Relaxed structures from a DFT study of the aqueous cleavage of the Si-O bond of Si(OH)3-OSiH3 (a cluster model of SiO2) by water; no further explicit waters

They can include metastable forms and fragments. Learned potentials proposed many of the starting structures.

The reactants' complex (8 H, 5 O and 2 Si atoms, singlet), relaxed in B3LYP-D4 in a continuum of water:
15
pbc="F F F"
O 0.292 1.792 1.055
Si -0.906 0.854 0.435
O -2.335 1.646 0.357
O -1.245 -0.449 1.341
O -0.379 0.454 -1.048
Si 0.863 -0.009 -2.025
O 0.553 -2.451 1.331
H 0.2 2.124 1.961
H -2.361 2.515 -0.069
H -0.579 -1.187 1.362
H 0.398 0.077 -3.427
H 1.248 -1.406 -1.705
H 2.03 0.883 -1.822
H 0.863 -2.606 0.424
H 1.357 -2.237 1.83

The products' complex (8 H, 5 O and 2 Si atoms, singlet), relaxed in B3LYP-D4 in a continuum of water:
15
pbc="F F F"
O 1.549 -0.592 0.222
Si 1.082 0.77 0.98
O 0.907 2.064 -0.008
O 2.264 0.986 2.093
O -0.444 -1.678 -1.276
Si -1.867 -0.842 -1.545
O -0.422 0.663 1.622
H 0.879 -1.034 -0.354
H 1.661 2.336 -0.553
H 2.247 1.788 2.637
H -1.462 0.576 -1.628
H -2.489 -1.287 -2.815
H -2.818 -1.054 -0.428
H -0.478 -2.645 -1.196
H -0.608 -0.051 2.249

An intermediate (8 H, 5 O and 2 Si atoms, singlet), relaxed in B3LYP-D4 in a continuum of water:
15
pbc="F F F"
O 0.188 2.061 0.551
Si 0.063 0.4 0.695
O 1.368 -0.643 0.756
O -0.055 0.464 2.407
O -0.14 0.15 -0.992
Si 0.605 -0.719 -2.158
O -1.68 -0.279 0.767
H 0.186 2.366 -0.368
H 1.728 -0.771 1.646
H -0.557 1.213 2.757
H -0.102 -0.457 -3.438
H 0.55 -2.18 -1.887
H 2.028 -0.325 -2.322
H -2.1 -0.688 -0.01
H -2.08 -0.593 1.597
